Relaxed structures from a DFT study of the reaction O-Mo(NMe2)3* + H2O → O-Mo(NMe2)2(OH)* + HNMe2 (co-reactant's ligand exchange; following O-H* + Mo(NMe2)4 → O-Mo(NMe2)3* + HNMe2; the grafted Mo is bonded to one O of the surface) on α-cristobalite SiO2(101) with 4.9 single silanols per nm²

They can include metastable forms and reference structures, such as a clean host or a free molecule. Learned potentials proposed many of the starting structures, and made any amorphous part.

A slab (C4H28MoN2O65Si32), relaxed in r2SCAN+rVV10 with the first 40 atoms held:
132
Lattice="12.8567 0 0 -2.0524 12.6918 0 0 0 27.5" pbc="T T F"
H 7.08 2.814 6
H 3.353 5.987 6
H -0.375 9.16 6
H 8.755 12.333 6
H 1.73 0.184 6.474
H 10.859 3.357 6.474
H 7.132 6.53 6.474
H 3.405 9.703 6.474
O 5.86 1.102 7.332
O 2.133 4.275 7.332
O 11.262 7.448 7.332
O 7.535 10.621 7.332
Si 6.589 2.542 7.355
Si 2.862 5.715 7.355
Si -0.866 8.888 7.355
Si 8.264 12.061 7.355
Si 2.254 0.294 7.843
O 9.266 0.518 7.774
Si 11.383 3.467 7.843
O 5.539 3.691 7.774
Si 7.656 6.64 7.843
O 1.812 6.864 7.774
Si 3.929 9.813 7.843
O 10.942 10.037 7.774
O 0 2.816 7.898
O 9.129 5.989 7.898
O 5.402 9.162 7.898
O 1.675 12.335 7.898
Si 5.232 0.017 8.345
O 2.383 1.84 8.29
Si 1.505 3.19 8.345
O 11.512 5.013 8.29
Si 10.634 6.363 8.345
O 7.785 8.186 8.29
Si 6.907 9.536 8.345
O 4.058 11.358 8.29
O 7.806 2.577 8.414
O 4.078 5.75 8.414
O 0.351 8.923 8.414
O 9.48 12.096 8.414
Si 1.648 8.061 8.849
Si 9.101 1.72 8.851
O 10.41 2.669 8.865
Si 5.379 4.892 8.852
O 6.68 5.85 8.863
O 2.952 9.016 8.867
Si 10.781 11.242 8.851
O -0.773 12.194 8.866
O 5.236 0.686 9.811
O 1.547 3.805 9.835
O 10.685 7.009 9.82
O 6.918 10.155 9.839
O 8.878 1.155 10.347
O 5.202 4.31 10.345
O 1.426 7.449 10.327
O 10.594 10.698 10.366
O 9.28 5.282 11.199
O 1.84 11.635 11.194
Si 4.625 0.394 11.274
O 0.151 2.093 11.255
Si 0.926 3.52 11.292
Si 10.036 6.711 11.259
O 5.514 8.496 11.312
Si 6.301 9.91 11.311
O -0.124 4.702 11.639
O 8.997 7.891 11.617
O 3.57 1.545 11.691
O 5.304 11.115 11.695
Si 1.956 7.621 11.846
Si 9.416 1.331 11.863
Si 5.708 4.505 11.872
Si 11.101 10.835 11.893
O 10.89 0.687 11.988
O 3.426 6.987 12.015
O 7.19 3.896 12.08
O -0.262 10.261 12.087
O 2.083 9.182 12.222
O 5.828 0.437 12.343
O 9.57 2.888 12.276
Si 8.73 4.266 12.345
O 5.828 6.068 12.263
Si 1.311 10.592 12.317
Si 12.398 1.091 12.368
O 2.077 3.539 12.419
O 11.201 6.726 12.382
Si 4.94 7.413 12.378
O 7.5 9.901 12.402
O -1.686 12.38 12.407
Si 3.417 2.707 12.824
O 4.68 3.714 12.824
Si -0.347 5.85 12.756
O 0.927 6.845 12.83
Si 8.802 9.017 12.764
O 10.093 9.998 12.841
Si 5.07 12.281 12.802
O 8.419 0.553 12.862
O 1.652 11.283 13.737
O 12.505 1.837 13.814
O 8.931 4.992 13.796
O 4.966 8.019 13.882
H 9.829 4.953 14.153
O -0.695 5.158 14.191
H 8.635 7.338 14.219
O 8.542 8.298 14.199
H 5.801 8.356 14.221
O 3.299 2.116 14.317
H -0.361 4.263 14.321
O 4.808 11.676 14.284
H -1.066 12.347 14.341
H 3.878 11.471 14.445
H 0.186 1.433 14.509
H 2.662 1.408 14.515
H -0.586 8.611 14.564
O 1.539 0.01 15.068
Mo 0.732 11.254 15.425
C -0.934 8.707 15.593
H 10.827 8.73 15.589
H 2.383 9.179 16.149
H -0.61 7.823 16.157
N -0.392 9.917 16.177
H 3.927 9.99 16.417
N 2.231 11.238 16.595
C 2.885 9.942 16.752
H 3.92 12.436 16.948
H 4.404 0.564 17.097
C 2.884 12.325 17.291
C -0.827 10.165 17.545
H 10.94 10.258 17.599
H 2.867 9.618 17.8
H -0.395 11.099 17.922
H -0.51 9.354 18.212
H 2.902 12.14 18.373
